Relaxed structures: amorphous Sb18Ge16Se55Te11

A learned potential made each cell by melting and quenching, and DFT then relaxed it at 0 K.

A cell of the glass, with its volume free (16 Ge, 18 Sb, 55 Se and 11 Te atoms), relaxed in r2SCAN+rVV10:
100
Lattice="14.6006 0 0 0 14.6006 0 0 0 14.6006" pbc="T T T"
Sb 0.547 1.399 0.167
Se 6.691 4.074 0.311
Te 11.816 11.131 0.339
Te 0.511 9.599 0.449
Ge 9.006 3.713 0.527
Se 1.296 7.144 0.488
Te 9.382 12.47 0.499
Se 0.604 13.421 0.642
Ge 12.832 13.516 0.573
Se 13.132 4.288 0.953
Sb 6.999 6.665 0.978
Te 3.228 1.774 1.227
Se 9.52 1.653 1.437
Te 2.543 4.445 1.677
Se 5.558 9.628 1.656
Se 9.759 5.561 1.916
Te 5.407 13.742 2.059
Se 9.091 9.11 2.294
Ge 0.145 4.307 2.698
Se 12.159 14.471 2.699
Sb 7.229 11.289 2.781
Ge 10.164 13.2 2.941
Sb 7.338 1.56 2.992
Se 2.4 11.639 3.245
Sb 14.309 11.967 3.698
Se 14.017 2.421 3.941
Se 3.121 7.873 3.913
Ge 5.301 8.757 3.88
Sb 3.437 14.497 4.004
Se 14.355 6.216 4.06
Te 10.376 8.908 4.4
Se 8.525 14.187 4.353
Se 4.894 2.101 4.689
Se 8.087 3.792 4.705
Se 6.758 7.119 4.79
Se 14.39 9.582 4.801
Ge 2.144 9.868 4.808
Te 11.103 11.594 4.861
Sb 11.982 3.846 4.967
Se 5.768 10.78 5.039
Se 0.637 13.331 5.712
Se 2.099 3.463 5.842
Ge 0.494 5.226 6.125
Se 10.959 1.746 6.212
Sb 7.954 8.838 6.357
Se 4.04 13.624 6.444
Ge 8.709 2.541 6.516
Sb 13.849 0.5 7.03
Se 2.479 10.251 7.115
Sb 4.905 1.332 7.155
Se 13.129 4.47 7.202
Se 7.488 0.666 7.322
Se 9.154 6.673 7.293
Te 1.981 6.831 7.509
Se 5.468 4.62 7.692
Ge 3.086 4.505 7.791
Se 12.463 8.733 7.804
Se 12.016 13.442 7.832
Sb 4.842 11.116 7.935
Se 8.083 11.904 8.259
Se 9.072 3.738 8.692
Ge 10.6 7.697 8.849
Se 6.014 8.755 8.762
Se 0.851 14.503 9.003
Sb 14.012 12.309 9.124
Se 1.916 3.231 9.448
Sb 10.161 1.349 9.539
Ge 7.733 10.183 9.723
Sb 13.796 7.552 9.791
Sb 6.613 3.417 9.866
Se 3.23 11.482 10.018
Se 11.659 6.09 10.225
Se 12.455 2.326 10.351
Se 5.502 14.194 10.441
Se 9.583 8.968 10.562
Se 3.29 6.705 10.733
Se 7.141 5.598 11.169
Ge 2.214 4.673 11.317
Se 13.346 9.658 11.284
Se 12.849 12.907 11.393
Sb 7.844 13.749 11.445
Ge 13.298 0.578 11.744
Se 8.742 1.669 11.671
Sb 4.485 9.924 11.686
Se 6.95 10.832 11.901
Se 14.51 4.962 12.018
Se 0.997 1.124 12.203
Ge 5.012 5.827 12.186
Te 0.997 10.283 12.437
Se 3.978 3.706 12.613
Sb 4.44 14.232 12.828
Se 10.308 4.237 13.19
Se 8.491 7.681 13.684
Se 12.099 0.78 13.836
Te 3.851 11.588 13.841
Se 6.839 14.333 13.809
Se 12.275 7.619 13.924
Se 4.912 7.288 14.007
Ge 14.025 6.006 14.168
Ge 10.334 6.338 14.303

A cell of the glass, with its volume free (16 Ge, 18 Sb, 55 Se and 11 Te atoms), relaxed in r2SCAN+rVV10:
100
Lattice="14.6807 0 0 0 14.6807 0 0 0 14.6807" pbc="T T T"
Sb 12.319 1.391 0.071
Te 12.254 12.201 0.168
Se 5.294 10.172 0.372
Se 0.163 0.74 0.474
Te 12.902 4.113 0.576
Se 8.935 3.638 0.71
Se 3.775 0.398 0.944
Se 8.257 7.75 1.054
Sb 5.743 1.664 2.085
Se 2.852 8.65 2.126
Te 7.431 14.054 2.086
Ge 1.565 6.654 2.214
Sb 5.992 7.965 2.423
Se 11.692 0.914 2.551
Ge 12.063 13.232 2.572
Se 2.868 4.735 2.719
Sb 10.405 3.711 2.845
Sb 0.655 11.067 2.878
Se 2.923 12.389 2.921
Se 12.267 9.318 3.201
Sb 9.754 10.094 3.194
Se 14.35 6.817 3.613
Sb 2.098 0.038 3.718
Se 10.137 6.22 3.655
Se 6.463 10.068 3.935
Se 10.238 12.568 3.931
Se 13.963 13.019 3.982
Se 8.34 3.013 4.387
Te 4.674 0.916 4.594
Se 6.225 6.308 4.559
Ge 8.361 5.319 4.9
Te 3.156 5.583 5.134
Se 1.226 9.946 5.21
Te 14.573 3.086 5.549
Ge 0.591 5.583 5.46
Se 9.51 9.244 5.635
Sb 12.088 9.58 5.81
Sb 5.044 9.083 5.896
Te 11.887 0.487 6.106
Ge 2.165 11.805 6.34
Se 4.619 11.842 6.254
Se 1.567 14.045 6.256
Sb 11.897 3.292 6.43
Se 7.827 14.508 6.588
Se 12.185 7.103 6.69
Se 5.7 3.439 6.827
Se 8.935 5.726 7.183
Te 14.567 6.922 7.56
Ge 6.626 1.46 7.827
Se 6.765 8.924 7.823
Se 10.156 12.009 7.891
Se 3.346 6.981 8.116
Sb 9.991 14.615 8.067
Ge 7.198 4.56 8.315
Se 1.706 10.962 8.509
Se 4.679 0.388 8.664
Sb 5.238 12.528 8.78
Se 0.963 1.264 8.976
Se 12.335 3.104 9
Ge 5.303 7.671 9.247
Se 8.079 2.58 9.395
Se 9.817 8.667 9.398
Se 13.358 9.95 9.543
Sb 1.041 3.826 9.761
Te 11.968 12.05 9.764
Se 2.814 12.545 9.815
Ge 2.114 8.259 9.93
Sb 10.808 4.951 9.981
Se 6.541 5.848 10.199
Se 3.573 3.533 10.569
Ge 11.792 8.484 10.676
Se 4.285 9.083 10.85
Se 12.744 6.347 11.055
Ge 0.764 0.919 11.274
Sb 9.215 10.45 11.282
Se 1.498 6.38 11.553
Sb 6.764 0.464 11.686
Se 14.003 13.724 11.744
Se 14.512 2.976 11.939
Se 10.306 3.43 12.047
Se 7.547 8.606 12.093
Se 2.789 0.097 12.272
Ge 3.231 5 12.386
Se 11.158 9.474 12.725
Se 9.025 0.027 12.922
Se 0.481 10.196 12.936
Se 5.749 13.06 12.921
Se 5.951 2.43 13.251
Ge 3.704 1.759 13.701
Te 5.143 6.225 13.748
Sb 10.552 5.107 13.98
Sb 3.435 8.438 14.132
Ge 14.474 13.373 14.062
Se 2.403 3.641 14.226
Ge 7.402 9.419 14.271
Se 1.617 11.803 14.256
Ge 7.658 13.334 14.31
Te 13.973 8.581 14.491
Se 8.903 11.28 14.527
Se 0.863 6.542 14.61

A cell of the glass, with its volume free (16 Ge, 18 Sb, 55 Se and 11 Te atoms), relaxed in r2SCAN+rVV10:
100
Lattice="14.6898 0 0 0 14.6898 0 0 0 14.6898" pbc="T T T"
Sb 1.919 4.255 0.133
Ge 3.959 7.554 0.072
Se 8.375 14.647 0.236
Sb 12.955 5.776 0.28
Ge 8.243 10.7 0.713
Se 8.411 8.388 1.023
Te 11.334 3.513 1.161
Se 4.707 0.48 1.323
Se 1.146 2.087 1.395
Se 10.462 11.161 1.478
Te 12.432 14.377 1.508
Te 9.007 5.01 1.63
Ge 4.88 10.442 1.96
Sb 6.398 2.296 2.13
Se 14.681 5.712 2.213
Te 2.758 11.894 2.247
Se 6.783 11.859 2.204
Te 2.93 7.502 2.496
Se 4.389 3.992 2.578
Sb 10.109 13.786 2.973
Ge 13.89 3.452 3.145
Ge 2.664 2.465 3.191
Se 13.942 9.932 3.258
Se 5.05 8.575 3.425
Se 11.063 8.07 3.775
Se 10.14 1.584 3.921
Sb 1.668 10.191 4.186
Se 2.901 0.412 4.261
Te 8.421 4.95 4.318
Se 13.856 0.522 4.688
Se 6.214 1.865 4.686
Se 1.311 3.683 4.827
Se 11.376 12.577 4.995
Ge 10.491 6.234 5.126
Ge 12.947 8.744 5.061
Ge 8.345 1.198 5.398
Te 12.523 4.609 5.436
Se 7.606 13.55 5.695
Se 0.892 12.062 5.852
Sb 1.178 1.275 6.067
Te 14.326 6.743 6.067
Se 8.605 10.09 6.33
Ge 9.497 12.289 6.434
Se 4.494 11.008 6.618
Sb 12.14 0.419 6.697
Se 4.529 3.572 6.984
Se 12.456 10 7.082
Sb 3.251 5.985 7.244
Ge 2.215 10.765 7.336
Se 8.999 2.132 7.428
Se 10.037 6.72 7.412
Se 4.407 14.635 7.411
Se 5.509 7.212 7.557
Se 1.42 8.59 7.641
Ge 10.329 9.073 7.604
Se 13.541 13.376 8.122
Se 13.3 2.316 8.279
Ge 4.491 12.49 8.477
Se 9.982 13.123 8.59
Sb 7.571 14.346 8.728
Sb 3.721 2.044 8.909
Sb 7.15 3.858 8.879
Se 2.403 11.853 9.452
Ge 13.77 0.451 9.657
Se 6.468 12.113 9.684
Se 2.936 5.802 9.828
Te 13.469 6.996 9.777
Ge 5.019 6.987 9.872
Se 9.822 9.403 9.94
Se 5.971 1.976 10.206
Se 1.278 0.339 10.548
Se 9.265 3.292 10.456
Te 11.807 10.775 10.644
Sb 9.833 5.834 10.734
Se 12.313 5.082 11.003
Se 6.586 5.683 10.982
Se 4.867 9.062 10.986
Sb 2.265 8.98 11.325
Se 8.814 14.549 11.409
Se 12.555 0.354 11.709
Te 13.371 8.798 11.878
Sb 0.167 12.116 12.496
Se 5.091 13.999 12.544
Sb 0.234 1.217 12.759
Se 3.085 2.628 12.88
Sb 8.997 1.939 13.121
Se 2.332 10.868 13.099
Se 7.934 11.24 13.073
Ge 7.383 13.558 13.083
Se 2.238 7.059 13.221
Se 14.457 4.427 13.323
Se 9.551 6.102 13.303
Sb 7.36 7.58 13.433
Se 6.632 2.954 13.486
Ge 4.868 1.328 13.811
Sb 11.456 12.564 14.219
Se 0.941 13.892 14.211
Se 5.002 9.66 14.387
Se 13.464 10.923 14.362
Se 5.706 5.949 14.672

A cell of the glass, with its volume free (16 Ge, 18 Sb, 55 Se and 11 Te atoms), relaxed in r2SCAN+rVV10:
100
Lattice="14.71 0 0 0 14.71 0 0 0 14.71" pbc="T T T"
Se 12.5 2.337 0.108
Sb 10.397 3.878 0.236
Ge 7.188 1.006 0.344
Se 3.419 2.061 0.732
Se 2.11 9.08 0.744
Se 13.345 10.424 0.867
Ge 5.579 9.999 1.018
Se 7.919 10.454 0.962
Ge 11.152 0.596 1.054
Ge 14.532 8.386 1.064
Se 6.223 13.755 1.218
Se 11.875 5.75 1.391
Te 5.785 7.428 1.475
Se 12.768 13.577 1.473
Se 7.186 2.872 1.833
Sb 9.608 6.99 1.799
Sb 3.747 14.389 1.806
Sb 3.23 6.409 2.167
Se 14.222 0.479 2.375
Ge 4.861 2.792 2.458
Se 4.502 11.196 2.799
Ge 2.522 9.866 2.957
Se 10.456 1.325 3.179
Se 10.498 8.976 3.177
Se 14.005 7.81 3.304
Ge 8.567 10.379 3.255
Sb 13.316 10.333 3.467
Se 4.514 4.729 3.731
Se 8.875 5.52 3.817
Se 0.984 11.398 3.872
Se 4.398 1.003 3.995
Ge 12.688 1.333 4.071
Se 9.359 12.452 4.115
Se 3.072 7.97 4.292
Se 12.905 3.636 4.425
Sb 7.334 0.674 4.823
Se 7.055 9.802 5.012
Se 1.63 2.53 5.44
Sb 1.249 14.669 5.548
Ge 7.761 11.938 5.832
Se 6.46 2.848 5.996
Ge 9.35 6.441 5.959
Se 5.975 13.451 5.974
Te 13.164 14.621 6.185
Se 9.584 0.6 6.299
Se 0.096 5.873 6.277
Sb 14.199 3.366 6.678
Se 10.006 8.621 6.685
Sb 0.982 9.442 6.835
Te 3.435 10.86 6.849
Se 7.172 6.195 6.853
Se 3.856 5.785 6.993
Se 10.993 5.155 7.099
Ge 1.711 6.019 7.992
Se 14.515 11.471 8
Se 8.787 11.846 7.975
Se 2.107 14.646 7.99
Sb 3.875 3.388 8.059
Sb 7.974 2.984 8.17
Ge 9.027 14.225 8.314
Ge 1.999 12.333 8.422
Sb 11.276 7.246 8.633
Sb 7.588 8.068 8.645
Se 1.352 8.105 9.07
Se 7.203 0.698 9.236
Se 1.784 4.198 9.483
Te 11.127 14.444 9.815
Te 5.964 3.921 9.995
Se 13.095 5.249 10.11
Se 9.206 6.749 10.12
Se 11.172 10.779 10.096
Te 5.295 6.982 10.158
Se 4.403 9.507 10.344
Se 14.237 1.396 10.448
Se 2.356 12.187 10.766
Se 3.33 1.242 11.018
Te 10.259 2.231 10.951
Se 5.897 12.943 10.959
Sb 9.3 12.081 11.44
Sb 14.62 12.835 11.366
Sb 13.589 7.304 11.57
Sb 12.721 3.198 11.845
Ge 5.777 10.701 11.83
Se 7.934 9.805 12.023
Ge 1.202 1.386 12.121
Ge 11.992 10.276 12.266
Se 14.36 10.449 12.437
Se 10.314 4.819 12.609
Te 2.065 6.959 12.673
Se 11.358 8.032 12.743
Sb 4.567 14.406 12.703
Se 6.374 1.584 12.925
Te 5.849 6.817 12.985
Te 3.746 4.85 13.243
Se 1.089 3.277 13.474
Se 10.861 11.907 13.545
Se 0.791 14.135 13.465
Se 4.454 10.854 13.838
Te 14.501 6.186 14.166
Se 9.34 0.275 14.271

A cell of the glass, with its volume free (16 Ge, 18 Sb, 55 Se and 11 Te atoms), relaxed in r2SCAN+rVV10:
100
Lattice="14.6147 0 0 0 14.6147 0 0 0 14.6147" pbc="T T T"
Se 2.332 0.26 0.085
Se 7.278 1.877 0.053
Se 7.444 11.046 0.44
Se 1.94 5.728 0.921
Ge 1.699 9.962 0.916
Se 12.607 6.365 1.024
Se 11.776 0.67 1.15
Ge 1.375 13.044 1.211
Ge 3.38 3.934 1.281
Ge 10.661 13.195 1.464
Se 8.582 6.521 1.554
Se 5.261 8.411 1.669
Se 3.108 11.559 1.999
Sb 10.625 4.987 2.069
Ge 6.569 2.477 2.229
Se 5.438 4.603 2.275
Se 0.398 8.598 2.339
Ge 6.875 9.918 2.397
Se 11.836 11.357 2.444
Se 8.59 13.759 2.503
Se 0.16 14.225 2.891
Se 2.175 2.791 2.991
Se 5.356 0.625 3.14
Sb 1.933 6.728 3.297
Se 8.349 3.128 3.635
Se 8.679 9.185 3.725
Ge 13.371 12.552 3.82
Se 6.062 11.681 4.02
Sb 9.732 0.933 4.058
Se 14.376 5.507 4.089
Se 10.673 6.385 4.313
Ge 3.865 1.975 4.427
Te 13.886 2.294 5.133
Sb 13.301 8.99 5.119
Se 0.129 11.187 5.11
Sb 8.549 11.45 5.054
Se 4.926 8.128 5.278
Se 11.695 13.404 5.312
Se 5.217 3.603 5.55
Se 7.99 0.023 5.833
Sb 11.061 4.414 5.89
Te 2.379 0.502 6.015
Ge 5.4 10.313 5.989
Ge 0.171 5.811 6.414
Ge 12.839 0.492 6.565
Se 0.7 8.154 6.562
Se 11.472 9.392 6.947
Te 3.287 11.331 7.017
Se 2.074 4.74 7.325
Sb 5.975 6.798 7.285
Se 8.468 7.441 7.328
Se 7.363 10.624 7.269
Te 4.516 13.861 7.321
Te 5.952 2.268 7.575
Se 12.767 5.448 7.634
Se 10.917 1.587 7.832
Te 9.046 4.986 7.826
Ge 9.263 14.394 7.808
Sb 0.937 2.331 8.08
Se 10.499 12.42 8.191
Se 14.278 14.199 8.184
Sb 12.624 8.57 9.118
Sb 2.912 7.823 9.191
Se 5.438 8.471 9.232
Te 4.743 4.071 9.455
Se 7.769 14.398 9.608
Te 2.914 1.615 10.105
Sb 12.302 0.554 10.182
Se 10.606 7.361 10.229
Se 1.637 9.788 10.38
Se 13.568 2.83 10.453
Sb 9.574 12.664 10.632
Se 1.888 13.818 10.642
Se 12.149 10.637 10.814
Sb 4.301 12.834 10.79
Te 7.1 3.832 10.974
Se 8.259 10.457 11.03
Te 3.467 6.305 11.479
Ge 10.302 9.305 11.553
Se 0.911 6.071 11.766
Se 10.355 1.432 11.966
Se 5.485 0.158 12.097
Sb 0.55 8.606 12.426
Sb 0.39 1.786 12.501
Se 13.609 14.097 12.532
Se 7.206 7.513 12.73
Se 3.817 11.665 13.047
Te 9.959 4.586 13.109
Sb 12.748 5.199 13.347
Ge 11.446 0.053 13.48
Se 3.803 3.177 13.67
Sb 6.29 4.149 13.706
Se 10.707 8.756 13.817
Se 10.265 12.615 13.815
Ge 9.128 6.951 13.906
Se 2.704 8.635 13.856
Ge 5.854 9.374 13.932
Sb 4.76 13.672 14.334
Se 13.71 3.038 14.422
Se 0.103 11.453 14.573

A cell of the glass, with its volume free (16 Ge, 18 Sb, 55 Se and 11 Te atoms), relaxed in r2SCAN+rVV10:
100
Lattice="14.7785 0 0 0 14.7785 0 0 0 14.7785" pbc="T T T"
Ge 14.677 5.636 0.064
Se 11.658 14.084 0.315
Sb 8.101 4.393 0.651
Se 12.405 5.422 0.681
Te 11.774 9.9 0.816
Ge 2.524 14.468 0.887
Se 3.122 12.162 1.106
Se 8.733 6.915 1.201
Te 5.203 9.042 1.362
Se 0.201 0.093 1.465
Te 12.835 3.016 1.53
Se 5.73 4.849 1.639
Se 1.653 5.29 1.592
Ge 6.02 14.705 1.94
Sb 9.979 11.747 2.03
Ge 6.59 6.994 2.212
Te 0.807 9.15 2.332
Se 3.876 0.913 2.463
Se 7.82 1.424 2.512
Se 6.487 12.64 3.044
Ge 1.16 6.799 3.328
Sb 11.283 8.763 3.349
Se 8.868 9.774 3.332
Sb 13.507 12.348 3.408
Se 1.351 2.901 3.93
Se 12.154 3.035 3.929
Se 8.958 4.375 4.079
Se 1.208 12.508 4.348
Ge 7.435 2.582 4.54
Ge 1.77 10.235 4.486
Se 13.977 6.233 4.561
Se 3.11 6.729 4.643
Se 6.528 7.425 4.604
Se 4.138 10.019 4.707
Se 5.195 3.159 4.908
Ge 14.191 3.849 4.86
Sb 4.609 12.569 4.879
Se 13.015 14.453 4.883
Se 12.288 10.618 4.96
Ge 8.183 6.054 5.53
Se 9.956 7.558 6.185
Sb 1.558 1.776 6.296
Se 8.242 1.423 6.481
Se 0.709 9.433 6.469
Sb 1.763 7.051 6.862
Se 14.199 3.036 7.079
Sb 12.919 13.092 7.095
Se 7.174 9.92 7.316
Te 6.048 12.321 7.312
Se 10.965 3.976 7.377
Sb 5.243 2.66 7.475
Se 4.271 0.209 7.579
Se 2.853 3.661 7.598
Se 7.348 5.238 7.619
Se 0.696 13.098 7.731
Ge 8.767 3.321 7.845
Ge 10.975 6.278 7.932
Se 9.512 12.883 7.902
Se 13.312 6.513 7.988
Se 3.782 7.866 8.269
Sb 3.049 10.378 8.514
Sb 10.019 10.43 8.6
Se 12.349 0.304 8.745
Sb 2.782 0.783 9.697
Ge 6.78 9.505 9.682
Ge 10.924 13.465 9.725
Se 8.498 2.318 9.936
Se 10.13 7.094 10.003
Se 1.105 5.784 10.097
Se 12.085 11.403 10.11
Ge 13.515 5.665 10.229
Sb 0.365 12.491 10.237
Se 1.135 9.986 10.294
Se 6.446 7.276 10.447
Se 4.955 10.789 10.421
Se 12.563 3.452 10.468
Se 2.882 13.162 10.559
Se 8.666 10.377 10.811
Te 5.171 1.677 10.937
Te 12.214 7.415 11.628
Se 9.645 14.126 11.603
Sb 9.387 4.119 11.669
Sb 4.397 8.114 11.866
Se 13.779 0.341 12.184
Ge 1.666 5.812 12.376
Se 3.934 5.663 12.847
Sb 12.717 2.642 12.971
Se 7.123 4.448 12.98
Sb 10.67 12.42 13.254
Se 10.135 2.353 13.365
Se 0.71 3.885 13.406
Se 0.252 7.528 13.41
Se 2.581 0.491 13.468
Te 2.457 11.411 13.557
Sb 4.658 2.057 13.708
Te 6.392 8.867 13.694
Te 14.512 11.42 13.978
Te 6.451 14.678 14.159
Ge 13.894 13.968 14.284
Se 8.518 11.998 14.655
